Relaxed surfaces of CrFePO5 (Pnnm)

Miller indices refer to the conventional cell with roughly a = 7.9 Å, b = 8.2 Å, c = 5.9 Å. A slab's termination, or an adsorbate's site, needn't be the most stable one. Unless it was free, the lattice is the bulk crystal's, which may come from another functional.

A (101) slab with O2H added as an adsorbate (16 Cr, 16 Fe, 1 H, 82 O and 16 P atoms, net moment 1 μB), relaxed in r2SCAN+U with the first 44 atoms held:
131
Lattice="12.9657 0 0 2.5041 12.7249 0 0 0 23.0519" pbc="T T F"
O 5.427 2.803 5.977
O 10.284 4.787 5.986
O 13.165 9.164 5.981
O 5.053 11.149 5.984
O 4.661 0.355 6.148
O 2.503 10.869 6.15
O 7.734 4.507 6.15
O 12.397 6.717 6.152
Cr 5.843 4.535 6.807
Cr 12.066 4.857 6.812
Cr 13.578 10.897 6.809
Cr 6.836 11.22 6.81
P 5.24 1.571 6.858
P 9.037 4.838 6.865
P 12.974 7.933 6.864
P 3.806 11.201 6.863
O 6.621 1.156 7.444
O 11.797 3.055 7.435
O 4.027 4.624 7.433
O 6.569 9.419 7.435
O 11.762 10.986 7.434
Fe 10.273 12.202 7.446
Fe 12.703 1.361 7.456
Fe 2.538 5.84 7.452
O 8.893 6.268 7.463
O 14.351 7.516 7.458
Fe 7.474 7.724 7.456
O 3.662 12.63 7.461
O 11.207 0.123 7.87
O 1.035 4.612 7.867
O 5.981 6.484 7.869
O 8.771 10.976 7.867
O 4.296 1.948 8.074
O 9.225 3.832 8.076
O 12.026 8.312 8.076
O 3.995 10.196 8.075
O 8.873 0.837 8.403
O 1.294 2.185 8.392
O 6.234 3.815 8.433
O 11.432 5.376 8.439
O 3.647 7.204 8.393
O 9.03 8.549 8.393
O 13.969 10.177 8.435
O 6.203 11.74 8.437
Fe 2.739 0.712 8.517
Fe 7.715 2.545 8.512
Fe 10.475 7.078 8.487
Fe 2.482 8.906 8.544
P 10.215 0.466 9.018
P 1.184 3.57 9.014
Cr 4.49 3.724 9.049
Cr 11.008 3.679 9.047
P 4.985 6.828 9.018
P 8.908 9.935 9.012
Cr 12.224 10.088 9.049
Cr 5.769 10.042 9.05
O 10.647 1.74 9.814
O 2.515 3.741 9.818
O 5.402 8.102 9.825
O 10.238 10.123 9.808
O 12.91 3.674 9.932
O 4.85 5.59 9.936
O 7.671 10.035 9.932
O 12.593 11.952 9.935
O 2.754 0.661 10.625
O 7.691 2.596 10.62
O 10.449 7.07 10.575
O 5.113 2.527 10.743
O 10.03 4.525 10.749
O 2.41 8.928 10.678
O 12.815 8.895 10.724
O 4.708 10.865 10.748
Cr 3.127 2.537 11.508
Cr 9.611 2.584 11.502
P 6.451 2.694 11.538
P 10.435 5.835 11.494
Cr 4.345 8.923 11.537
Cr 10.83 8.94 11.46
P 5.14 12.143 11.539
P 14.119 9.001 11.58
Fe 12.892 3.75 12.043
Fe 4.89 5.529 12.049
O 11.859 5.569 12.006
Fe 12.628 11.9 12.038
O 9.176 0.89 12.101
O 1.384 2.446 12.131
O 3.92 7.222 12.144
Fe 7.653 10.068 12.058
O 6.491 11.78 12.14
O 6.347 4.078 12.168
O 9.128 8.801 12.165
O 14.011 10.356 12.278
O 11.038 10.705 12.439
O 11.386 2.451 12.476
O 3.3 4.316 12.489
O 6.136 8.784 12.496
O 6.6 1.645 12.679
O 9.501 6.111 12.701
O 14.223 7.894 12.676
O 4.15 12.475 12.695
O 11.717 -0.001 13.041
O 11.394 8.055 13.015
Fe 5.09 0.419 13.1
O 3.598 1.63 13.113
O 8.808 3.209 13.111
Fe 7.936 4.918 13.06
O 6.509 6.351 13.056
Fe 2.645 11.229 13.096
O 8.728 11.469 13.142
O 13.948 5.106 13.199
O 3.544 9.524 13.159
Fe 12.71 6.753 13.349
Cr 8.535 1.403 13.727
P 11.569 1.418 13.668
Cr 1.784 1.705 13.748
P 2.383 4.671 13.734
P 6.373 7.767 13.688
P 10.126 11.058 13.688
Cr 3.338 7.719 13.793
Cr 9.636 8.052 13.787
O 12.866 1.732 14.399
O 2.992 5.871 14.449
O 7.682 8.08 14.397
O 10.716 12.277 14.387
O 10.322 1.457 14.545
O 2.212 3.424 14.595
O 5.127 7.792 14.58
O 9.996 9.824 14.57
O 11.972 6.378 15.06
O 10.733 7.071 15.371
H 10.346 6.451 16.003

A (101) slab (16 Cr, 16 Fe, 80 O and 16 P atoms), relaxed in r2SCAN+U with the first 44 atoms held:
128
Lattice="12.9657 0 0 2.5041 12.7249 0 0 0 23.0519" pbc="T T F"
O 5.427 2.803 5.977
O 10.284 4.787 5.986
O 13.165 9.164 5.981
O 5.053 11.149 5.984
O 4.661 0.355 6.148
O 2.503 10.869 6.15
O 7.734 4.507 6.15
O 12.397 6.717 6.152
Cr 5.843 4.535 6.807
Cr 12.066 4.857 6.812
Cr 13.578 10.897 6.809
Cr 6.836 11.22 6.81
P 5.24 1.571 6.858
P 9.037 4.838 6.865
P 12.974 7.933 6.864
P 3.806 11.201 6.863
O 6.621 1.156 7.444
O 11.797 3.055 7.435
O 4.027 4.624 7.433
O 6.569 9.419 7.435
O 11.762 10.986 7.434
Fe 10.273 12.202 7.446
Fe 12.703 1.361 7.456
Fe 2.538 5.84 7.452
O 8.893 6.268 7.463
O 14.351 7.516 7.458
Fe 7.474 7.724 7.456
O 3.662 12.63 7.461
O 11.207 0.123 7.87
O 1.035 4.612 7.867
O 5.981 6.484 7.869
O 8.771 10.976 7.867
O 4.296 1.948 8.074
O 9.225 3.832 8.076
O 12.026 8.312 8.076
O 3.995 10.196 8.075
O 8.873 0.837 8.403
O 1.294 2.185 8.392
O 6.234 3.815 8.433
O 11.432 5.376 8.439
O 3.647 7.204 8.393
O 9.03 8.549 8.393
O 13.969 10.177 8.435
O 6.203 11.74 8.437
Fe 2.739 0.713 8.514
Fe 7.715 2.545 8.513
Fe 10.473 7.075 8.517
Fe 2.485 8.908 8.516
P 10.215 0.466 9.019
P 1.182 3.57 9.014
Cr 4.489 3.724 9.048
Cr 10.999 3.681 9.048
P 4.986 6.83 9.015
P 8.918 9.934 9.015
Cr 5.769 10.044 9.046
Cr 12.223 10.086 9.05
O 10.64 1.741 9.818
O 2.514 3.743 9.815
O 5.41 8.104 9.817
O 10.248 10.107 9.816
O 12.908 3.676 9.931
O 4.851 5.592 9.932
O 7.677 10.04 9.93
O 12.588 11.953 9.936
O 2.769 0.671 10.621
O 7.678 2.584 10.623
O 10.502 7.034 10.622
O 2.449 8.953 10.624
O 5.105 2.52 10.737
O 9.944 4.522 10.739
O 12.843 8.885 10.738
O 4.714 10.885 10.738
Cr 3.132 2.54 11.504
Cr 9.585 2.582 11.507
P 6.437 2.694 11.538
P 10.371 5.796 11.538
Cr 4.356 8.945 11.508
Cr 10.867 8.902 11.506
P 14.174 9.058 11.541
P 5.138 12.159 11.538
Fe 12.87 3.717 12.04
Fe 4.882 5.552 12.038
Fe 7.639 10.08 12.039
Fe 12.618 11.915 12.041
O 9.152 0.886 12.118
O 1.386 2.447 12.118
O 3.922 7.25 12.117
O 9.122 8.81 12.12
O 6.328 4.082 12.154
O 11.714 5.424 12.152
O 14.062 10.443 12.164
O 6.477 11.784 12.16
O 11.358 2.431 12.479
O 3.327 4.314 12.477
O 6.13 8.793 12.481
O 11.063 10.677 12.479
O 6.583 1.654 12.688
O 9.379 6.139 12.688
O 14.322 8.016 12.688
O 4.144 12.504 12.684
Fe 5.081 0.424 13.101
O 3.592 1.64 13.12
O 8.785 3.207 13.119
Fe 7.882 4.903 13.099
O 13.971 5.113 13.096
O 6.463 6.358 13.096
Fe 12.818 6.788 13.1
O 11.329 8.003 13.122
O 3.558 9.571 13.121
Fe 2.651 11.265 13.102
O 8.738 11.474 13.095
O 14.197 12.722 13.099
Cr 8.517 1.407 13.744
P 11.548 1.428 13.693
Cr 1.776 1.731 13.746
P 2.38 4.693 13.69
Cr 3.29 7.769 13.745
P 6.319 7.789 13.693
Cr 9.513 8.092 13.747
P 10.114 11.057 13.691
O 12.851 1.763 14.404
O 2.962 5.907 14.402
O 7.622 8.121 14.406
O 10.692 12.272 14.404
O 10.301 1.479 14.571
O 2.19 3.462 14.573
O 5.072 7.839 14.571
O 9.924 9.826 14.573
